Relaxed structures from a DFT study of SiHCl2 adsorbed on Si/Ti-terminated Ti5Si3(0001)

They can include metastable forms and reference structures, such as a clean host or a free molecule. Learned potentials proposed many of the starting structures, and made any amorphous part.

A slab (Cl2HSi37Ti54, net moment 0.4 μB), relaxed in rev-vdW-DF2 with the first 48 atoms held:
94
Lattice="12.894 0 0 -6.447 11.1665 0 0 0 25" pbc="T T F"
Si 6.447 0.807 6
Si 2.525 1.458 6
Si 10.369 1.458 6
Ti 0 1.858 6
Ti 4.838 2.793 6
Ti 8.056 2.793 6
Si 0 4.529 6
Si 3.922 5.18 6
Si 8.972 5.18 6
Ti 6.447 5.58 6
Ti -1.609 6.515 6
Ti 1.609 6.515 6
Si 6.447 8.251 6
Si -2.525 8.902 6
Si 2.525 8.902 6
Ti 0 9.303 6
Ti -4.838 10.237 6
Ti 4.838 10.237 6
Ti 4.298 0 7.276
Ti 8.596 0 7.276
Ti -2.149 3.722 7.276
Ti 2.149 3.722 7.276
Ti -4.298 7.444 7.276
Ti 4.298 7.444 7.276
Ti 1.609 0.929 8.552
Ti 11.285 0.929 8.552
Ti 6.447 1.864 8.552
Si 3.922 2.264 8.552
Si 8.972 2.264 8.552
Si 0 2.915 8.552
Ti 4.838 4.651 8.552
Ti 8.056 4.651 8.552
Ti 0 5.586 8.552
Si -2.525 5.987 8.552
Si 2.525 5.987 8.552
Si 6.447 6.637 8.552
Ti -1.609 8.373 8.552
Ti 1.609 8.373 8.552
Ti 6.447 9.308 8.552
Si -3.922 9.709 8.552
Si 3.922 9.709 8.552
Si 0 10.36 8.552
Ti 4.298 0 9.829
Ti 8.596 0 9.829
Ti -2.149 3.722 9.829
Ti 2.149 3.722 9.829
Ti -4.298 7.444 9.829
Ti 4.298 7.444 9.829
Ti 4.868 2.812 11.04
Ti 6.446 5.544 11.04
Si 6.447 0.774 11.124
Si 2.567 1.483 11.118
Si 10.328 1.481 11.119
Ti 0.001 1.827 11.086
Ti 8.024 2.812 11.051
Si 0.001 4.501 11.08
Si 3.891 5.198 11.093
Si 9 5.196 11.124
Ti -1.577 6.534 11.076
Ti 1.581 6.532 11.08
Si 6.447 8.202 11.118
Si -2.55 8.916 11.082
Si 2.55 8.915 11.08
Ti 0 9.265 11.076
Ti -4.865 10.253 11.085
Ti 4.865 10.252 11.086
Ti -2.123 3.742 12.536
Ti 2.13 3.747 12.537
Ti -4.271 7.45 12.536
Ti 4.267 7.449 12.537
Ti -2.14 11.14 12.536
Ti 2.145 11.134 12.536
Ti 1.608 0.924 13.476
Ti 11.292 0.925 13.477
Ti 4.82 4.662 13.502
Ti 0.006 5.562 13.467
Ti -1.634 8.388 13.467
Ti 1.633 8.38 13.467
Ti 6.45 9.312 13.476
Ti 6.457 1.821 13.574
Si 3.922 2.269 13.567
Si 8.978 2.261 13.576
Ti 8.099 4.664 13.574
Si 6.443 6.635 13.567
Si 0.005 2.874 13.694
Si -2.467 6.017 13.675
Si 2.486 6.009 13.698
Si -3.954 9.727 13.692
Si 3.96 9.726 13.694
Si 0.003 10.295 13.675
Si 6.345 3.781 15.246
H 5.041 4.534 15.638
Cl 6.301 1.88 16.245
Cl 7.969 4.77 16.245

A slab (Cl2HSi37Ti54, net moment 2.7 μB), relaxed in rev-vdW-DF2 with the first 48 atoms held:
94
Lattice="12.894 0 0 -6.447 11.1665 0 0 0 25" pbc="T T F"
Si 6.447 0.807 6
Si 2.525 1.458 6
Si 10.369 1.458 6
Ti 0 1.858 6
Ti 4.838 2.793 6
Ti 8.056 2.793 6
Si 0 4.529 6
Si 3.922 5.18 6
Si 8.972 5.18 6
Ti 6.447 5.58 6
Ti -1.609 6.515 6
Ti 1.609 6.515 6
Si 6.447 8.251 6
Si -2.525 8.902 6
Si 2.525 8.902 6
Ti 0 9.303 6
Ti -4.838 10.237 6
Ti 4.838 10.237 6
Ti 4.298 0 7.276
Ti 8.596 0 7.276
Ti -2.149 3.722 7.276
Ti 2.149 3.722 7.276
Ti -4.298 7.444 7.276
Ti 4.298 7.444 7.276
Ti 1.609 0.929 8.552
Ti 11.285 0.929 8.552
Ti 6.447 1.864 8.552
Si 3.922 2.264 8.552
Si 8.972 2.264 8.552
Si 0 2.915 8.552
Ti 4.838 4.651 8.552
Ti 8.056 4.651 8.552
Ti 0 5.586 8.552
Si -2.525 5.987 8.552
Si 2.525 5.987 8.552
Si 6.447 6.637 8.552
Ti -1.609 8.373 8.552
Ti 1.609 8.373 8.552
Ti 6.447 9.308 8.552
Si -3.922 9.709 8.552
Si 3.922 9.709 8.552
Si 0 10.36 8.552
Ti 4.298 0 9.829
Ti 8.596 0 9.829
Ti -2.149 3.722 9.829
Ti 2.149 3.722 9.829
Ti -4.298 7.444 9.829
Ti 4.298 7.444 9.829
Ti -0.003 1.825 11.047
Ti 6.455 5.523 11.033
Si 6.441 0.781 11.104
Si 2.558 1.488 11.139
Ti 4.874 2.813 11.063
Ti 8.024 2.807 11.056
Si 0.001 4.486 11.117
Si 3.91 5.182 11.082
Si 8.997 5.189 11.093
Ti -1.578 6.536 11.093
Ti 1.602 6.517 11.11
Si 6.46 8.197 11.143
Si -2.572 8.929 11.114
Si 2.543 8.919 11.123
Ti -0.012 9.274 11.094
Ti 4.867 10.233 11.094
Ti -4.879 10.262 11.051
Si 10.33 1.476 11.152
Ti 4.293 7.404 12.445
Ti 4.311 0.011 12.523
Ti -2.171 3.779 12.533
Ti 2.178 3.776 12.534
Ti -4.255 7.402 12.524
Ti 2.084 11.164 12.527
Ti 1.579 0.923 13.52
Ti 11.326 0.93 13.528
Ti 6.444 1.888 13.511
Si 0.001 2.966 13.532
Ti 8.046 4.644 13.515
Ti 4.825 4.668 13.529
Ti -0.034 5.615 13.48
Si 6.465 6.663 13.495
Ti -1.611 8.382 13.493
Ti 1.498 8.409 13.515
Ti 6.423 9.303 13.542
Si -3.909 9.691 13.537
Si 9.016 2.241 13.556
Si 3.883 2.254 13.571
Si 3.855 9.723 13.577
Si -2.508 6.008 13.734
Si 2.463 6.001 13.715
Si -0.044 10.38 13.708
Si 3.486 7.796 14.928
Cl 0.015 0 15.235
Cl 6.443 3.732 15.206
H 4.239 7.515 16.191

A slab (Cl2HSi37Ti54, net moment 2.7 μB), relaxed in rev-vdW-DF2 with the first 48 atoms held:
94
Lattice="12.894 0 0 -6.447 11.1665 0 0 0 25" pbc="T T F"
Si 6.447 0.807 6
Si 2.525 1.458 6
Si 10.369 1.458 6
Ti 0 1.858 6
Ti 4.838 2.793 6
Ti 8.056 2.793 6
Si 0 4.529 6
Si 3.922 5.18 6
Si 8.972 5.18 6
Ti 6.447 5.58 6
Ti -1.609 6.515 6
Ti 1.609 6.515 6
Si 6.447 8.251 6
Si -2.525 8.902 6
Si 2.525 8.902 6
Ti 0 9.303 6
Ti -4.838 10.237 6
Ti 4.838 10.237 6
Ti 4.298 0 7.276
Ti 8.596 0 7.276
Ti -2.149 3.722 7.276
Ti 2.149 3.722 7.276
Ti -4.298 7.444 7.276
Ti 4.298 7.444 7.276
Ti 1.609 0.929 8.552
Ti 11.285 0.929 8.552
Ti 6.447 1.864 8.552
Si 3.922 2.264 8.552
Si 8.972 2.264 8.552
Si 0 2.915 8.552
Ti 4.838 4.651 8.552
Ti 8.056 4.651 8.552
Ti 0 5.586 8.552
Si -2.525 5.987 8.552
Si 2.525 5.987 8.552
Si 6.447 6.637 8.552
Ti -1.609 8.373 8.552
Ti 1.609 8.373 8.552
Ti 6.447 9.308 8.552
Si -3.922 9.709 8.552
Si 3.922 9.709 8.552
Si 0 10.36 8.552
Ti 4.298 0 9.829
Ti 8.596 0 9.829
Ti -2.149 3.722 9.829
Ti 2.149 3.722 9.829
Ti -4.298 7.444 9.829
Ti 4.298 7.444 9.829
Ti -0.001 1.832 11.041
Ti -4.861 10.25 11.04
Ti 4.869 10.255 11.04
Si 6.445 0.779 11.078
Si 2.553 1.474 11.089
Si 10.34 1.474 11.138
Ti 4.865 2.809 11.077
Ti 8.022 2.812 11.074
Si 0 4.486 11.113
Si 3.897 5.192 11.079
Si 8.998 5.195 11.084
Ti 6.447 5.541 11.075
Ti -1.583 6.531 11.082
Ti 1.583 6.533 11.085
Si 6.447 8.217 11.138
Si -2.563 8.924 11.115
Si 2.57 8.928 11.123
Ti 0.002 9.271 11.086
Ti 4.32 0.02 12.532
Ti 8.564 0.025 12.533
Ti 2.177 3.731 12.531
Ti 10.721 3.726 12.54
Ti 4.305 7.404 12.534
Ti 8.587 7.421 12.54
Ti 1.595 0.921 13.471
Ti 6.433 1.843 13.464
Ti 4.811 4.65 13.465
Ti 8.083 4.666 13.47
Ti -0.003 5.593 13.472
Ti -1.605 8.367 13.473
Ti 1.605 8.371 13.482
Si 3.911 9.703 13.548
Ti 11.225 0.957 13.624
Si 0.01 2.915 13.581
Ti 6.442 9.242 13.626
Si -3.917 9.718 13.58
Si 3.949 2.28 13.683
Si 8.91 2.297 13.673
Si -2.493 6.005 13.689
Si 2.486 6.003 13.696
Si 6.445 6.567 13.675
Si -0.005 10.318 13.697
H 6.395 11.136 13.961
Si 0.463 0.266 15.633
Cl 11.296 0.956 16.142
Cl 6.476 9.304 16.141
